Relaxed surfaces of Cu2Te (C2/m)

Miller indices refer to the conventional cell with roughly a = 8.0 Å, b = 3.9 Å, c = 7.7 Å, beta = 100.0°. A slab's termination, or an adsorbate's site, needn't be the most stable one. Unless it was free, the lattice is the bulk crystal's, which may come from another functional.

A (001) slab (4 Cu and 2 Te atoms), relaxed in RPBE:
6
Lattice="3.8781 0 0 -1.939 3.9039 0 0 0 18.7453" pbc="T T F"
Te 1.939 2.478 7.108
Cu 0 0.961 8.093
Cu 0 3.337 8.948
Cu 1.939 1.802 9.798
Cu 0 0.274 10.652
Te 0 2.661 11.637

A (001) slab with O added as an adsorbate (12 Cu, 1 O and 6 Te atoms), relaxed in RPBE with the first 9 atoms held:
19
Lattice="-5.8171 3.9039 0 -5.8171 -3.9039 0 0 0 18.7453" pbc="T T F"
Te -7.756 -1.426 5.858
Te -3.878 -1.426 5.858
Te -5.817 2.478 5.858
Cu -5.817 -2.943 6.843
Cu -7.756 0.961 6.843
Cu -3.878 0.961 6.843
Cu -9.695 -0.567 7.698
Cu -5.817 -0.567 7.698
Cu -1.939 -0.567 7.698
Cu -7.762 -2.11 8.515
Cu -5.856 1.815 8.503
Cu -3.89 -2.087 8.599
Cu -7.696 0.304 9.34
Cu -5.901 -3.679 9.386
Cu -3.932 0.363 9.405
Te -5.957 -1.346 10.382
Te -9.634 -1.151 10.382
O -3.249 -1.162 10.475
Te -7.118 2.376 10.837

A (001) slab with O added as an adsorbate (12 Cu, 1 O and 6 Te atoms), relaxed in RPBE with the first 9 atoms held:
19
Lattice="-5.8171 3.9039 0 -5.8171 -3.9039 0 0 0 18.7453" pbc="T T F"
Te -7.756 -1.426 5.858
Te -3.878 -1.426 5.858
Te -5.817 2.478 5.858
Cu -5.817 -2.943 6.843
Cu -7.756 0.961 6.843
Cu -3.878 0.961 6.843
Cu -9.695 -0.567 7.698
Cu -5.817 -0.567 7.698
Cu -1.939 -0.567 7.698
Cu -7.767 -2.112 8.502
Cu -3.867 -2.112 8.502
Cu -5.817 1.839 8.548
Cu -7.782 0.227 9.345
Cu -3.852 0.227 9.345
Cu -5.817 -3.607 9.453
Te -9.651 -1.31 10.352
Te -1.983 -1.31 10.352
Te -5.817 -0.655 10.743
O -5.817 -2.543 11.134

A (001) slab with OH added as an adsorbate (12 Cu, 1 H, 1 O and 6 Te atoms), relaxed in RPBE with the first 9 atoms held:
20
Lattice="-5.8171 3.9039 0 -5.8171 -3.9039 0 0 0 18.7453" pbc="T T F"
Te -7.756 -1.426 5.858
Te -3.878 -1.426 5.858
Te -5.817 2.478 5.858
Cu -5.817 -2.943 6.843
Cu -7.756 0.961 6.843
Cu -3.878 0.961 6.843
Cu -9.695 -0.567 7.698
Cu -5.817 -0.567 7.698
Cu -1.939 -0.567 7.698
Cu -5.819 1.808 8.513
Cu -7.783 -2.086 8.554
Cu -3.866 -2.096 8.572
Cu -5.921 -3.629 9.382
Cu -3.82 0.24 9.446
Cu -7.798 0.322 9.441
Te -5.872 -1.224 10.356
Te -4.01 2.67 10.352
Te -2.11 -1.321 10.712
O -3.292 -1.645 12.433
H -8.842 1.398 12.804

A (001) slab (12 Cu and 6 Te atoms), relaxed in RPBE with the first 9 atoms held:
18
Lattice="-5.8171 3.9039 0 -5.8171 -3.9039 0 0 0 18.7453" pbc="T T F"
Te -7.756 -1.426 5.858
Te -3.878 -1.426 5.858
Te -5.817 2.478 5.858
Cu -5.817 -2.943 6.843
Cu -7.756 0.961 6.843
Cu -3.878 0.961 6.843
Cu -9.695 -0.567 7.698
Cu -5.817 -0.567 7.698
Cu -1.939 -0.567 7.698
Cu -7.756 -2.096 8.541
Cu -3.878 -2.097 8.541
Cu -5.817 1.808 8.541
Cu -5.816 -3.627 9.407
Cu -7.756 0.277 9.407
Cu -3.877 0.277 9.406
Te -9.694 -1.24 10.384
Te -5.816 -1.24 10.384
Te -1.938 -1.24 10.384

A (001) slab with O2H added as an adsorbate (12 Cu, 1 H, 2 O and 6 Te atoms), relaxed in RPBE with the first 9 atoms held:
21
Lattice="-5.8171 3.9039 0 -5.8171 -3.9039 0 0 0 18.7453" pbc="T T F"
Te -7.756 -1.426 5.858
Te -3.878 -1.426 5.858
Te -5.817 2.478 5.858
Cu -5.817 -2.943 6.843
Cu -7.756 0.961 6.843
Cu -3.878 0.961 6.843
Cu -9.695 -0.567 7.698
Cu -5.817 -0.567 7.698
Cu -1.939 -0.567 7.698
Cu -7.75 -2.095 8.518
Cu -3.898 -2.083 8.548
Cu -5.815 1.803 8.575
Cu -5.776 -3.65 9.432
Cu -7.856 0.272 9.401
Cu -3.905 0.315 9.432
Te -5.91 -1.223 10.352
Te -1.977 -1.225 10.364
Te -3.995 2.616 10.613
O -5.328 2.379 12.426
O -5.063 1.161 13.173
H -4.457 1.49 13.866
